Relaxed structures from a DFT study of the aqueous equilibrium [Ga(C3H2O4)(H2O)4]⁺ ⇌ [Ga(C3H2O4)(OH)(H2O)3] + H⁺; ligand, in any protonation state: malonate

They can include metastable forms and fragments. Learned potentials proposed many of the starting structures.

A dissolved species (3 C, 1 Ga, 10 H and 8 O atoms, charge +1, singlet), relaxed in B3LYP-D4 in a continuum of water:
22
pbc="F F F"
Ga -0.321 -0.197 0.412
O 1.576 -0.199 0.16
C 2.223 0.405 -0.796
O 3.453 0.461 -0.808
C 1.425 1.002 -1.949
C 0.171 1.8 -1.61
O -0.635 1.335 -0.701
O -0.077 2.838 -2.225
H 2.087 1.616 -2.568
H 1.088 0.149 -2.564
O -0.125 0.977 2.074
O -2.32 -0.231 0.75
O -0.652 -1.528 -1.094
O -0.149 -1.817 1.635
H -0.745 -2.566 1.458
H -2.613 -0.639 1.584
H -0.728 0.799 2.817
H -1.505 -1.996 -1.081
H -0.189 -1.651 2.594
H 0.035 -2.205 -1.22
H 0.772 1.015 2.448
H -2.769 0.631 0.688

A dissolved species (3 C, 1 Ga, 12 H and 9 O atoms, charge +1, singlet), relaxed in B3LYP-D4 in a continuum of water:
25
pbc="F F F"
Ga 1.076 1.211 0.003
O -0.368 -0.073 -0.393
C -0.763 -1.121 0.222
O -0.245 -1.564 1.274
C -1.936 -1.834 -0.421
C -2.533 -3.039 0.287
O -3.518 -3.606 -0.157
O -1.949 -3.462 1.396
H -1.622 -2.162 -1.426
H -2.742 -1.103 -0.591
O 2.3 -0.072 -1.065
O 2.401 2.472 0.297
O -0.367 2.254 1.066
O 1.623 0.204 1.68
O 0.394 2.096 -1.747
H -1.173 -2.857 1.598
H 3.116 0.349 -1.387
H 1.893 -0.504 -1.836
H 2.333 3.231 -0.299
H -1.271 2.195 0.713
H -0.17 3.202 1.158
H 0.985 -0.561 1.769
H 1.557 0.732 2.493
H 1.083 2.506 -2.298
H -0.106 1.503 -2.335

A dissolved species (3 C, 1 Ga, 12 H and 9 O atoms, charge +1, singlet), relaxed in B3LYP-D4 in a continuum of water:
25
pbc="F F F"
Ga 1.092 0.85 -0.476
O -0.744 0.605 2.319
C -1.001 -0.198 1.413
O -0.389 -0.236 0.271
C -2.131 -1.195 1.59
C -2.092 -2.503 0.816
O -2.747 -3.468 1.169
O -1.355 -2.554 -0.285
H -3.051 -0.677 1.261
H -2.266 -1.418 2.656
O 2.483 1.814 -1.227
O 2.326 -0.585 0.349
O 0.79 -0.401 -2.111
O -0.392 2.131 -1.148
O 1.242 1.883 1.257
H -0.86 -1.694 -0.377
H 2.561 1.685 -2.182
H 1.979 -1.494 0.337
H 3.209 -0.621 -0.056
H -0.138 -0.53 -2.376
H 1.269 -0.157 -2.922
H -1.258 1.726 -1.327
H -0.155 2.636 -1.945
H 1.137 2.843 1.153
H 0.491 1.558 1.843

A dissolved species (3 C, 1 Ga, 12 H and 9 O atoms, charge +1, singlet), relaxed in B3LYP-D4 in a continuum of water:
25
pbc="F F F"
Ga 1.184 0.824 0.248
O -0.396 -0.343 0.01
C -0.753 -1.447 0.588
O -0.122 -1.995 1.5
C -2.015 -2.093 0.047
C -3.098 -1.204 -0.545
O -4.251 -1.586 -0.639
O -2.744 -0.009 -0.997
H -2.464 -2.737 0.813
H -1.69 -2.759 -0.774
O 2.183 -0.527 -0.973
O 2.639 1.953 0.433
O -0.062 1.95 1.448
O 1.742 -0.235 1.881
O 0.398 1.783 -1.421
H -1.782 0.141 -0.786
H 2.931 -0.14 -1.459
H 1.637 -0.988 -1.634
H 2.663 2.657 -0.23
H -1 1.968 1.187
H 0.214 2.879 1.541
H 2.664 -0.543 1.857
H 1.152 -1.049 1.903
H 1.042 2.291 -1.944
H -0.071 1.212 -2.054

A dissolved species (3 C, 1 Ga, 12 H and 9 O atoms, charge +1, singlet), relaxed in B3LYP-D4 in a continuum of water:
25
pbc="F F F"
Ga 0.479 0.752 0.395
O -2.866 -2.954 -1.441
C -2.164 -1.964 -1.271
O -2.696 -0.807 -0.944
C -0.646 -2.026 -1.406
C 0.006 -2.209 -0.03
O 0.391 -1.164 0.63
O 0.131 -3.348 0.428
H -0.278 -1.116 -1.893
H -0.399 -2.9 -2.017
O 2.144 0.599 1.576
O 0.946 2.768 0.506
O -0.999 1.032 -0.724
O 1.805 0.694 -1.162
O -0.587 1.083 2.121
H 2.333 1.346 2.168
H 2.181 -0.209 2.117
H 0.244 3.325 0.884
H 1.186 3.174 -0.346
H -1.392 1.912 -0.63
H -2.003 -0.034 -0.848
H 2.557 0.085 -1.056
H 1.401 0.487 -2.023
H -1.525 0.835 2.048
H -0.25 0.638 2.919

A dissolved species (3 C, 1 Ga, 12 H and 9 O atoms, charge +1, singlet), relaxed in B3LYP-D4 in a continuum of water:
25
pbc="F F F"
Ga 0.311 0.727 -0.402
O -0.869 -3.296 2.845
C -0.877 -2.289 2.148
O -0.847 -1.092 2.69
C -0.897 -2.369 0.624
C 0.526 -2.246 0.066
O 0.982 -1.073 -0.238
O 1.215 -3.262 -0.053
H -1.544 -1.584 0.216
H -1.288 -3.354 0.345
O 1.845 1.414 0.774
O -0.05 2.706 -0.941
O -1.097 0.2 -1.795
O 1.668 0.872 -1.925
O -0.951 0.752 0.987
H 2.504 1.993 0.352
H 1.564 1.863 1.59
H -0.991 2.921 -1.06
H 0.3 3.371 -0.322
H -0.924 0.457 -2.717
H -2.002 0.492 -1.59
H 1.927 0.02 -2.318
H 1.439 1.467 -2.659
H -0.883 -0.315 1.995
H -1.057 1.626 1.39

A dissolved species with 12 outer waters (3 C, 1 Ga, 34 H and 20 O atoms, charge +1, singlet), relaxed in B3LYP-D4 in a continuum of water:
58
pbc="F F F"
Ga -0.195 0.5 -0.057
O 1.602 0.125 -0.755
C 2.155 0.635 -1.807
O 3.383 0.604 -1.976
C 1.262 1.239 -2.879
C 0.197 2.216 -2.401
O -0.502 1.914 -1.367
O 0.003 3.265 -3.038
H 1.88 1.712 -3.649
H 0.72 0.395 -3.341
O 0.691 1.828 1.167
O -2.005 0.946 0.662
O -0.988 -0.911 -1.223
O 0.068 -0.901 1.378
H -0.682 -1.556 1.536
H -2.094 0.76 1.641
H 0.128 2.319 1.822
H -1.913 -1.176 -0.952
H 0.304 -0.531 2.244
H -0.45 -1.759 -1.292
H 1.53 1.52 1.626
H -2.253 1.908 0.551
O -2.161 0.748 3.313
H -1.717 1.624 3.383
H -1.527 0.112 3.679
O -2.577 3.559 0.576
H -2.255 4.058 -0.224
H -3.51 3.798 0.684
O 2.685 -2.339 -0.061
H 2.41 -1.402 -0.178
H 2.595 -2.505 0.889
O -1.03 -4.76 0.308
H -0.429 -5.375 0.756
H -0.462 -4.255 -0.329
O -3.416 -1.558 -0.288
H -3.64 -0.659 0.005
H -3.022 -1.976 0.514
O 0.405 -3.147 -1.34
H 1.269 -2.948 -0.9
H 0.618 -3.437 -2.26
O -1.731 4.881 -1.624
H -1.235 5.688 -1.421
H -1.106 4.317 -2.146
O -0.987 3.19 2.773
H -1.584 3.512 2.054
H -0.689 3.972 3.259
O -1.871 -2.642 1.707
H -1.571 -3.497 1.29
H -2.141 -2.852 2.614
O 4.695 0.138 0.41
H 4.688 -0.826 0.518
H 4.248 0.282 -0.46
O 0.935 -3.901 -3.931
H 0.225 -4.456 -4.291
H 1.733 -4.446 -4.013
O 2.936 1.042 2.307
H 3.571 0.704 1.622
H 2.806 0.301 2.918

A dissolved species with 12 outer waters (3 C, 1 Ga, 36 H and 21 O atoms, charge +1, singlet), relaxed in B3LYP-D4 in a continuum of water:
61
pbc="F F F"
Ga 0.301 0.88 0.281
O -1.326 -0.203 -0.014
C -1.746 -1.3 0.48
O -1.234 -1.906 1.443
C -2.966 -1.875 -0.243
C -2.547 -2.289 -1.641
O -2.658 -1.537 -2.609
O -2.005 -3.473 -1.788
H -3.721 -1.083 -0.33
H -3.369 -2.729 0.312
O 1.298 -0.574 -0.73
O 1.845 1.977 0.48
O -0.914 2.21 1.244
O 0.691 -0.162 1.969
O -0.209 1.836 -1.476
H -1.835 -3.969 -0.902
H 2.166 -0.21 -1.042
H 0.828 -0.871 -1.562
H 1.643 2.89 0.229
H -1.869 2.108 0.954
H -0.666 3.119 0.941
H 0.029 -0.905 2.004
H 0.645 0.364 2.824
H 0.437 1.681 -2.219
H -1.114 1.601 -1.821
O 0.874 1.3 4.159
H 0.214 2.009 4.211
H 1.696 1.732 3.82
O 0.258 -1.178 -3.11
H 0.58 -0.327 -3.472
H -0.715 -1.143 -3.155
O -3.493 -6.135 1.371
H -4.241 -5.604 1.688
H -3.261 -6.703 2.123
O -1.412 -4.625 0.433
H -1.294 -3.854 1.023
H -2.159 -5.147 0.818
O 3.534 -0.632 2.288
H 2.587 -0.721 2.062
H 3.59 0.307 2.572
O -3.409 1.985 0.323
H -3.26 1.74 -0.62
H -3.87 2.837 0.298
O 3.096 2.07 2.809
H 3.67 2.847 2.866
H 2.646 2.108 1.911
O 3.486 0.903 -1.382
H 4.189 0.375 -0.931
H 3.043 1.431 -0.667
O 1.604 1.278 -3.384
H 2.414 1.147 -2.841
H 1.829 1.934 -4.06
O -2.71 1.214 -2.26
H -2.781 0.24 -2.398
H -3.091 1.628 -3.049
O 5.137 -0.729 0.065
H 6.002 -0.393 0.342
H 4.58 -0.72 0.886
O -0.11 4.388 -0.196
H -0.718 5.114 -0.402
H -0.211 3.743 -0.925

A dissolved species (3 C, 1 Ga, 9 H and 8 O atoms, singlet), relaxed in B3LYP-D4 in a continuum of water:
21
pbc="F F F"
Ga -0.25 -0.754 0.204
O -0.655 2.598 2.477
C -0.459 1.856 1.507
O -0.652 0.579 1.568
C -0.025 2.464 0.178
C 1.056 1.733 -0.606
O 0.981 0.443 -0.713
O 1.954 2.379 -1.156
H -0.923 2.469 -0.466
H 0.278 3.504 0.333
O -1.765 -0.077 -1.083
O 0.334 -2.077 -1.342
O -1.349 -2.035 0.984
O 1.429 -1.388 1.306
H -1.457 0.246 -1.947
H -2.438 -0.753 -1.272
H 0.552 -2.977 -1.045
H 1.115 -1.761 -1.828
H -1.39 -2.85 0.465
H 2.281 -1.285 0.85
H 1.385 -2.318 1.587

A dissolved species (3 C, 1 Ga, 7 H and 7 O atoms, singlet), relaxed in B3LYP-D4 in a continuum of water:
18
pbc="F F F"
Ga -0.397 -0.501 -0.508
O 1.162 -0.99 0.544
C 1.967 -0.159 1.132
O 2.925 -0.539 1.808
C 1.724 1.334 0.93
C 0.284 1.812 1.044
O -0.64 1.145 0.404
O 0.012 2.822 1.689
H 2.354 1.906 1.618
H 2.05 1.564 -0.102
O 0.343 -0.738 -2.162
O -2.342 -0.133 -1.192
O -1.287 -2.045 0.37
H -2.581 -0.546 -2.039
H -2.04 -2.472 -0.077
H -0.277 -0.522 -2.874
H -0.7 -2.751 0.696
H -2.557 0.811 -1.281

A dissolved species (3 C, 1 Ga, 9 H and 8 O atoms, singlet), relaxed in B3LYP-D4 in a continuum of water:
21
pbc="F F F"
Ga 0.025 0.788 -1.242
O -1.258 -1.998 1.248
C -0.215 -2.457 1.907
O -0.371 -3.33 2.751
C 1.195 -1.95 1.605
C 1.258 -0.564 1.002
O 1.218 -0.498 -0.281
O 1.288 0.437 1.748
H 1.756 -1.985 2.547
H 1.637 -2.677 0.906
O -1.393 -0.195 -0.55
O 0.7 2.199 -0.023
O 0.875 0.547 -2.842
O -1.229 2.314 -2.004
H -1.178 -1.257 0.536
H 0.988 1.7 0.816
H 0.507 1.099 -3.546
H -1.905 2.644 -1.387
H -1.712 2.061 -2.81
H -2.267 0.215 -0.617
H 0.082 2.905 0.234

A dissolved species (3 C, 1 Ga, 9 H and 8 O atoms, singlet), relaxed in B3LYP-D4 in a continuum of water:
21
pbc="F F F"
Ga -0.799 -0.028 -0.179
O 2.826 -0.752 1.509
C 1.961 -0.321 0.74
O 0.696 -0.467 0.987
C 2.378 0.448 -0.507
C 1.629 0.152 -1.802
O 0.344 0.02 -1.757
O 2.261 0.085 -2.863
H 3.453 0.32 -0.67
H 2.198 1.515 -0.285
O -0.466 1.997 0.262
O -1.881 -0.143 1.636
O -2.339 0.331 -1.157
O -1.036 -2.107 -0.397
H -0.091 2.179 1.14
H -1.268 2.541 0.194
H -2.719 -0.633 1.578
H -1.374 -0.565 2.35
H -3.114 0.451 -0.592
H -0.702 -2.636 0.348
H -1.956 -2.388 -0.535

A dissolved species with 12 outer waters (3 C, 1 Ga, 33 H and 20 O atoms, singlet), relaxed in B3LYP-D4 in a continuum of water:
57
pbc="F F F"
Ga 0.06 -0.095 -0.3
O 3.594 -1.698 1.064
C 2.778 -1.032 0.404
O 1.509 -1.122 0.604
C 3.304 -0.049 -0.63
C 2.506 0.158 -1.909
O 1.226 0.103 -1.877
O 3.126 0.422 -2.958
H 4.338 -0.307 -0.882
H 3.329 0.934 -0.128
O 0.8 1.588 0.516
O -1.033 -0.417 1.377
O -1.392 0.759 -1.2
O -0.54 -1.931 -1.085
H 0.937 1.604 1.505
H 0.4 2.459 0.217
H -1.838 -0.999 1.272
H -0.531 -0.732 2.175
H -1.82 1.401 -0.613
H -0.437 -2.657 -0.424
H -1.488 -1.913 -1.359
O 0.149 -3.5 1.067
H -0.579 -3.307 1.68
H 0.744 -2.719 1.142
O -3.204 -1.927 0.993
H -3.369 -1.722 0.044
H -3.983 -1.598 1.467
O 1.703 -5.179 2.663
H 1.088 -4.716 2.047
H 1.128 -5.652 3.284
O 2.551 -2.617 3.453
H 2.946 -2.32 2.597
H 2.292 -3.551 3.287
O -0.188 3.841 -0.45
H -0.175 3.557 -1.393
H -1.152 3.874 -0.243
O -3.088 -1.201 -1.645
H -2.573 -0.342 -1.589
H -3.541 -1.22 -2.5
O 0.372 -1.053 3.585
H -0.108 -1.247 4.404
H 1.155 -1.675 3.562
O -0.563 2.646 -2.938
H 0.133 2.348 -3.571
H -0.808 1.855 -2.388
O 1.277 1.498 3.131
H 0.943 0.605 3.395
H 0.767 2.129 3.661
O -2.959 3.862 -0.199
H -3.087 3.813 -1.179
H -3.342 3.043 0.149
O 1.42 1.753 -4.669
H 1.941 2.464 -5.072
H 2.06 1.257 -4.099
O -3.003 3.846 -2.954
H -3.648 3.269 -3.39
H -2.126 3.411 -3.1
